Relaxed structures: Fd-3m SrPd2(111) on Pbam Ca2SnO4(010)

2 cells of SrPd2(111) on 3 of Ca2SnO4(010), with [10-1] along [100]; the film is strained by +3.8% and +2.2% in the plane and −2.4% along its normal. The learned potential PET-MAD placed the film on the substrate, for up to three pairs of terminations. DFT then relaxed up to 6 Å on each side of the interface, with the rest of the substrate held and the rest of the film rigid, and the same atoms of each slab alone.

The interface (24 Ca, 48 O, 24 Pd, 12 Sn and 12 Sr atoms), relaxed in r2SCAN+rVV10:
120
Lattice="0 5.7479 0 -9.8038 0 0 0 0 44.8" pbc="T T F"
O -8.17 0.706 6.596
O -4.902 0.706 6.596
O -1.634 0.706 6.596
Ca -6.535 2.175 6.598
Ca -3.267 2.175 6.598
Ca 0.001 2.175 6.598
O -8.17 3.589 7.575
O -4.902 3.589 7.575
O -1.634 3.589 7.575
Ca -6.535 5.294 7.724
Ca -3.267 5.294 7.724
Ca 0 5.294 7.724
O -6.537 1.556 9.044
O -3.269 1.556 9.044
O -0.001 1.556 9.044
Sn -8.17 2.86 9.48
Sn -4.902 2.86 9.48
Sn -1.634 2.86 9.48
O -6.536 4.165 9.954
O -3.268 4.165 9.954
O 0 4.165 9.954
Ca -6.536 0.403 11.237
Ca -3.268 0.403 11.237
Ca 0 0.403 11.237
O -8.17 2.088 11.348
O -4.902 2.088 11.348
O -1.634 2.088 11.348
O -8.17 4.962 12.448
O -4.902 4.962 12.448
O -1.634 4.962 12.448
Ca -6.536 3.277 12.559
Ca -3.268 3.277 12.559
Ca 0 3.277 12.559
O -6.536 1.305 13.843
O -3.268 1.305 13.843
O 0 1.305 13.843
Sn -8.17 0 14.318
Sn -4.902 0 14.318
Sn -1.634 0 14.318
O -6.536 4.443 14.793
O -3.268 4.443 14.793
O 0 4.443 14.793
Ca -6.536 2.471 16.077
Ca -3.268 2.471 16.077
Ca 0 2.471 16.077
O -8.17 0.786 16.189
O -4.902 0.786 16.189
O -1.634 0.786 16.189
O -8.17 3.66 17.288
O -4.902 3.66 17.288
O -1.634 3.66 17.288
Ca -6.536 5.345 17.4
Ca -3.268 5.345 17.4
Ca 0 5.345 17.4
O -6.536 1.569 18.683
O -3.268 1.569 18.683
O 0 1.569 18.683
Sn -8.17 2.874 19.158
Sn -4.902 2.874 19.158
Sn -1.634 2.874 19.158
O -6.527 4.182 19.604
O 0.001 4.17 19.631
O -3.279 4.183 19.657
Ca -9.802 0.398 20.906
Ca -6.527 0.386 20.852
Ca -3.288 0.436 20.951
O -8.133 2.082 21.023
O -4.931 2.112 21.039
O -1.644 2.086 21.018
O -8.129 4.956 22.048
O -1.609 4.934 22.13
Ca -9.771 3.249 22.189
Ca -3.312 3.339 22.184
O -4.959 5.082 22.214
Ca -6.518 3.282 22.296
O -9.789 1.194 23.337
O -3.237 1.372 23.455
O -6.675 1.365 23.835
Sn -1.733 0.07 23.94
Sn -8.212 5.672 23.92
Sn -4.93 0.039 24.157
O -3.282 4.39 24.32
O -9.426 3.956 24.429
O -6.557 4.483 24.436
Sr -1.837 2.893 25.462
Sr -7.566 2.79 25.755
Pd -0.111 5.537 25.993
Pd -3.483 0.359 26.395
Pd -5.662 1.12 27.886
Pd -0.838 1.24 27.989
Pd -5.65 4.041 27.974
Pd -8.1 5.526 27.962
Pd -3.297 2.557 28.051
Pd -0.794 4.076 28.116
Sr -8.136 2.625 29.406
Sr -3.255 5.458 29.374
Pd -6.484 5.496 30.148
Pd -1.611 2.602 30.201
Sr -4.88 2.591 30.639
Sr -9.745 5.511 30.649
Pd -7.302 1.167 32.339
Pd -2.404 1.167 32.337
Pd -9.758 2.604 32.336
Pd -7.306 4.041 32.337
Pd -2.4 4.041 32.339
Pd -4.856 5.478 32.336
Sr -4.858 2.604 34.017
Sr -9.76 5.479 34.017
Pd -8.111 2.603 34.54
Pd -3.209 5.478 34.54
Sr -1.573 2.604 34.985
Sr -6.475 5.478 34.985
Pd -8.932 1.147 36.723
Pd -4.028 1.186 36.725
Pd -6.456 2.602 36.733
Pd -4.03 4.021 36.723
Pd -8.93 4.06 36.725
Pd -1.554 5.476 36.733
Sr -1.566 2.609 38.286
Sr -6.468 5.483 38.286

The strained slab of Fd-3m SrPd2(111) alone (24 Pd and 12 Sr atoms), relaxed in r2SCAN+rVV10:
36
Lattice="0 5.7479 0 -9.8038 0 0 0 0 25.6" pbc="T T F"
Pd -4.901 2.609 6.572
Pd -9.802 5.483 6.571
Sr -8.185 2.609 6.813
Sr -3.275 5.486 6.815
Pd -5.72 1.151 8.662
Pd -0.819 1.19 8.662
Pd -3.234 2.607 8.66
Pd -0.819 4.026 8.662
Pd -5.721 4.063 8.663
Pd -8.137 5.481 8.66
Sr -8.159 2.606 10.278
Sr -3.257 5.483 10.28
Pd -1.615 2.607 10.858
Pd -6.517 5.481 10.859
Sr -4.874 2.609 11.323
Sr -9.774 5.479 11.325
Pd -7.316 1.168 13.045
Pd -2.418 1.168 13.044
Pd -9.772 2.605 13.042
Pd -7.32 4.042 13.044
Pd -2.414 4.042 13.045
Pd -4.87 5.479 13.042
Sr -4.872 2.606 14.724
Sr -9.774 5.48 14.724
Pd -8.125 2.605 15.247
Pd -3.224 5.479 15.247
Sr -1.587 2.606 15.691
Sr -6.489 5.48 15.691
Pd -8.946 1.148 17.43
Pd -4.042 1.188 17.431
Pd -6.47 2.603 17.44
Pd -4.044 4.022 17.43
Pd -8.944 4.062 17.431
Pd -1.568 5.477 17.44
Sr -1.58 2.611 18.992
Sr -6.482 5.484 18.992

The interface (24 Ca, 48 O, 24 Pd, 12 Sn and 12 Sr atoms), relaxed in r2SCAN+rVV10:
120
Lattice="0 5.7479 0 -9.8038 0 0 0 0 44.8" pbc="T T F"
O -8.17 0.706 6.505
O -4.902 0.706 6.505
O -1.634 0.706 6.505
Ca -6.535 2.175 6.507
Ca -3.267 2.175 6.507
Ca 0.001 2.175 6.507
O -8.17 3.589 7.484
O -4.902 3.589 7.484
O -1.634 3.589 7.484
Ca -6.535 5.294 7.632
Ca -3.267 5.294 7.632
Ca 0 5.294 7.632
O -6.537 1.556 8.953
O -3.269 1.556 8.953
O -0.001 1.556 8.953
Sn -8.17 2.86 9.389
Sn -4.902 2.86 9.389
Sn -1.634 2.86 9.389
O -6.536 4.165 9.863
O -3.268 4.165 9.863
O 0 4.165 9.863
Ca -6.536 0.403 11.146
Ca -3.268 0.403 11.146
Ca 0 0.403 11.146
O -8.17 2.088 11.257
O -4.902 2.088 11.257
O -1.634 2.088 11.257
O -8.17 4.962 12.357
O -4.902 4.962 12.357
O -1.634 4.962 12.357
Ca -6.536 3.277 12.468
Ca -3.268 3.277 12.468
Ca 0 3.277 12.468
O -6.536 1.305 13.752
O -3.268 1.305 13.752
O 0 1.305 13.752
Sn -8.17 0 14.227
Sn -4.902 0 14.227
Sn -1.634 0 14.227
O -6.536 4.443 14.702
O -3.268 4.443 14.702
O 0 4.443 14.702
Ca -6.536 2.471 15.986
Ca -3.268 2.471 15.986
Ca 0 2.471 15.986
O -8.17 0.786 16.098
O -4.902 0.786 16.098
O -1.634 0.786 16.098
O -8.17 3.66 17.197
O -4.902 3.66 17.197
O -1.634 3.66 17.197
Ca -6.536 5.345 17.308
Ca -3.268 5.345 17.308
Ca 0 5.345 17.308
O -6.536 1.569 18.592
O -3.268 1.569 18.592
O 0 1.569 18.592
Sn -8.17 2.874 19.067
Sn -4.902 2.874 19.067
Sn -1.634 2.874 19.067
O -9.796 4.165 19.5
O -3.285 4.179 19.538
O -6.527 4.191 19.569
Ca -9.775 0.376 20.692
Ca -3.306 0.418 20.811
O -8.169 2.088 20.93
O -1.626 2.071 20.925
Ca -6.524 0.423 20.951
O -4.906 2.125 20.967
O -1.61 4.946 21.823
O -8.229 4.989 22.019
Ca -9.777 3.238 22.1
Ca -6.537 3.333 22.183
Ca -3.298 3.315 22.164
O -4.863 5.092 22.264
O -2.95 1.454 23.539
O -0.036 1.319 23.648
O -6.842 1.391 23.556
Sn -1.598 5.728 23.645
Sn -8.232 5.675 23.943
O -0.085 4.404 24.225
Sn -4.864 0.006 24.301
O -6.648 4.406 24.278
O -3.035 4.49 24.332
Sr -1.624 2.786 25.239
Sr -7.152 2.592 25.647
Pd -4.919 0.739 27.088
Pd -7.354 5.323 27.299
Pd -9.73 0.947 27.41
Pd -4.943 3.638 27.489
Pd -9.642 3.813 27.535
Pd -2.6 2.178 27.73
Sr -2.466 5.136 28.64
Sr -7.29 2.324 29.01
Pd -5.676 5.279 29.547
Pd -0.732 2.334 29.626
Sr -8.969 5.235 30.081
Sr -4.05 2.312 30.181
Pd -6.47 0.91 31.775
Pd -1.572 0.91 31.774
Pd -8.926 2.347 31.772
Pd -6.474 3.784 31.774
Pd -1.568 3.784 31.775
Pd -4.024 5.221 31.772
Sr -4.02 2.344 33.455
Sr -8.922 5.218 33.455
Pd -7.282 2.345 33.944
Pd -2.38 5.219 33.944
Sr -0.74 2.343 34.496
Sr -5.642 5.217 34.496
Pd -8.081 0.922 36.111
Pd -3.177 0.896 36.111
Pd -5.652 2.341 36.109
Pd -8.079 3.77 36.111
Pd -3.179 3.796 36.111
Pd -0.75 5.215 36.109
Sr -0.73 2.342 37.936
Sr -5.632 5.216 37.936
Pd -3.999 2.349 38.196
Pd -8.901 5.223 38.196

The strained slab of Fd-3m SrPd2(111) alone (24 Pd and 12 Sr atoms), relaxed in r2SCAN+rVV10:
36
Lattice="0 5.7479 0 -9.8038 0 0 0 0 25.6" pbc="T T F"
Sr -7.275 2.351 6.584
Sr -2.373 5.224 6.584
Pd -9.724 0.899 8.159
Pd -4.822 0.921 8.159
Pd -2.382 2.348 8.154
Pd -9.724 3.795 8.159
Pd -4.822 3.773 8.159
Pd -7.284 5.222 8.154
Sr -7.277 2.345 9.907
Sr -2.375 5.219 9.907
Pd -0.734 2.345 10.346
Pd -5.636 5.219 10.346
Sr -3.99 2.345 10.874
Sr -8.892 5.219 10.874
Pd -6.436 0.907 12.566
Pd -1.538 0.907 12.565
Pd -8.891 2.344 12.563
Pd -6.439 3.781 12.565
Pd -1.534 3.781 12.566
Pd -3.989 5.218 12.563
Sr -3.986 2.341 14.245
Sr -8.887 5.215 14.245
Pd -7.248 2.342 14.735
Pd -2.346 5.216 14.735
Sr -0.705 2.341 15.287
Sr -5.607 5.215 15.287
Pd -8.047 0.919 16.901
Pd -3.142 0.894 16.902
Pd -5.618 2.338 16.9
Pd -8.044 3.768 16.902
Pd -3.145 3.793 16.901
Pd -0.716 5.212 16.9
Sr -0.696 2.339 18.727
Sr -5.598 5.213 18.727
Pd -3.965 2.346 18.987
Pd -8.867 5.22 18.987

The interface (24 Ca, 48 O, 24 Pd, 12 Sn and 12 Sr atoms), relaxed in r2SCAN+rVV10:
120
Lattice="0 5.7479 0 -9.8038 0 0 0 0 46.08" pbc="T T F"
O -8.172 3.879 7.008
O -4.905 3.879 7.008
O -1.637 3.879 7.008
Ca -6.538 5.237 7.244
Ca -3.27 5.237 7.244
Ca -0.002 5.237 7.244
O -6.536 1.515 8.313
O -3.268 1.515 8.313
O 0 1.515 8.313
Sn -8.17 2.851 8.743
Sn -4.902 2.851 8.743
Sn -1.634 2.851 8.743
O -6.537 4.139 9.324
O -3.268 4.139 9.324
O -0.001 4.139 9.324
Ca -9.803 0.41 10.565
Ca -6.535 0.41 10.565
Ca -3.267 0.41 10.565
O -8.17 2.075 10.625
O -4.902 2.075 10.625
O -1.634 2.075 10.625
O -8.171 4.96 11.742
O -4.903 4.96 11.742
O -1.635 4.96 11.742
Ca -6.536 3.277 11.838
Ca -3.268 3.277 11.838
Ca 0 3.277 11.838
O -6.536 1.305 13.122
O -3.268 1.305 13.122
O 0 1.305 13.122
Sn -8.17 0 13.597
Sn -4.902 0 13.597
Sn -1.634 0 13.597
O -6.536 4.443 14.072
O -3.268 4.443 14.072
O 0 4.443 14.072
Ca -6.536 2.471 15.356
Ca -3.268 2.471 15.356
Ca 0 2.471 15.356
O -8.17 0.786 15.468
O -4.902 0.786 15.468
O -1.634 0.786 15.468
O -8.17 3.66 16.567
O -4.902 3.66 16.567
O -1.634 3.66 16.567
Ca -6.536 5.345 16.679
Ca -3.268 5.345 16.679
Ca 0 5.345 16.679
O -6.536 1.569 17.962
O -3.268 1.569 17.962
O 0 1.569 17.962
Sn -8.17 2.874 18.437
Sn -4.902 2.874 18.437
Sn -1.634 2.874 18.437
O -6.536 4.179 18.913
O -3.268 4.179 18.913
O 0 4.179 18.913
Ca -6.547 0.421 20.203
Ca -3.249 0.416 20.203
Ca -0.003 0.399 20.229
O -8.171 2.095 20.3
O -4.899 2.088 20.293
O -1.633 2.095 20.299
Ca -6.541 3.313 21.41
Ca -3.256 3.305 21.436
O -8.157 4.946 21.431
O -1.644 4.945 21.445
O -4.898 4.964 21.404
Ca -0.002 3.264 21.608
O -0.01 1.232 22.642
O -6.53 1.321 22.698
O -3.259 1.326 22.726
Sn -4.883 0.043 23.244
Sn -8.233 0.044 23.285
Sn -1.578 0.029 23.315
O -9.792 4.492 23.842
O -6.539 4.544 23.803
O -3.261 4.518 23.794
Ca -6.626 2.483 24.665
Ca -3.179 2.488 24.738
O -4.891 0.924 25.09
O -1.689 0.93 25.135
O -8.136 0.97 25.096
Ca -0.011 1.838 26.283
Sr -6.618 5.351 26.425
Pd -9.686 4.677 26.52
Sr -3.038 5.426 26.749
Pd -4.96 2.453 26.878
Pd -0.802 0.63 28.797
Pd -3.127 2.224 28.814
Pd -0.78 3.562 28.761
Pd -5.547 3.809 28.937
Pd -8.178 5.037 28.869
Pd -5.54 0.828 28.977
Sr -8.094 2.194 30.015
Sr -3.142 5.06 30.393
Pd -1.515 2.164 31.006
Pd -6.487 5.092 31.056
Sr -9.658 5.048 31.524
Sr -4.824 2.216 31.552
Pd -7.242 0.762 33.213
Pd -2.344 0.761 33.212
Pd -9.697 2.199 33.21
Pd -7.245 3.635 33.212
Pd -2.34 3.636 33.213
Pd -4.795 5.072 33.21
Sr -4.798 2.199 34.892
Sr -9.7 5.073 34.892
Pd -8.051 2.198 35.414
Pd -3.149 5.072 35.414
Sr -1.513 2.199 35.859
Sr -6.415 5.073 35.859
Pd -8.871 0.742 37.597
Pd -3.967 0.781 37.599
Pd -6.396 2.197 37.607
Pd -3.969 3.616 37.597
Pd -8.869 3.655 37.599
Pd -1.494 5.071 37.607
Sr -1.506 2.204 39.16
Sr -6.408 5.078 39.16
